Relaxed surfaces of AlSbO4 (I41md)

Miller indices refer to the conventional cell with roughly a = 6.4 Å, c = 5.9 Å. A slab's termination, or an adsorbate's site, needn't be the most stable one. Unless it was free, the lattice is the bulk crystal's, which may come from another functional.

A (100) slab (12 Al, 48 O and 12 Sb atoms), relaxed in r2SCAN+rVV10 with the first 24 atoms held:
72
Lattice="5.9467 0 0 0 6.4001 0 0 0 32.8273" pbc="T T F"
O 4.547 0 13.54
O 1.497 0 13.595
Al 0.012 0 14.814
Sb 3.07 0 14.814
O 0.087 1.927 14.814
O 2.984 1.981 14.814
Al 1.499 3.2 14.814
Sb 4.557 3.2 14.814
O 2.984 4.419 14.814
O 0.087 4.474 14.814
O 1.497 0 16.032
O 4.547 0 16.087
O 1.573 3.2 16.74
O 4.471 3.2 16.795
Sb 1.583 0 18.014
Al 4.472 0 18.014
O 0.011 1.219 18.014
O 3.06 1.273 18.014
Sb 0.097 3.2 18.014
Al 2.985 3.2 18.014
O 3.06 5.127 18.014
O 0.011 5.181 18.014
O 4.471 3.2 19.232
O 1.573 3.2 19.287
O 1.512 0 7.146
O 4.588 0 7.096
Al 0.053 0 8.227
Sb 3.067 0 8.215
O 0.123 1.979 8.305
O 2.989 2.039 8.263
O 0.123 4.422 8.305
O 2.989 4.361 8.263
Sb 4.569 3.2 8.5
Al 1.526 3.2 8.592
O 1.516 0 9.622
O 4.512 0 9.635
O 1.582 3.2 10.387
O 4.478 3.2 10.421
Al 4.465 0 11.545
Sb 1.592 0 11.576
O 0.008 1.231 11.607
O 3.064 1.288 11.628
O 3.064 5.112 11.628
O 0.008 5.169 11.607
Sb 0.097 3.2 11.675
Al 2.991 3.2 11.668
O 4.465 3.2 12.845
O 1.581 3.2 12.912
O 4.554 0 19.916
O 1.492 0 19.982
Al 0.017 0 21.159
Sb 3.07 0 21.152
O 0.091 1.912 21.199
O 2.981 1.969 21.22
O 2.981 4.431 21.22
O 0.091 4.488 21.199
Al 1.492 3.2 21.283
Sb 4.565 3.2 21.251
O 1.504 0 22.406
O 4.555 0 22.44
O 1.538 3.2 23.192
O 4.489 3.2 23.205
Al 4.499 0 24.236
Sb 1.596 0 24.328
O 3.096 1.222 24.522
O 3.096 5.179 24.522
O 0.016 1.161 24.565
Sb 0.094 3.2 24.612
Al 3.026 3.2 24.6
O 0.016 5.239 24.565
O 1.614 3.2 25.731
O 4.485 3.2 25.681
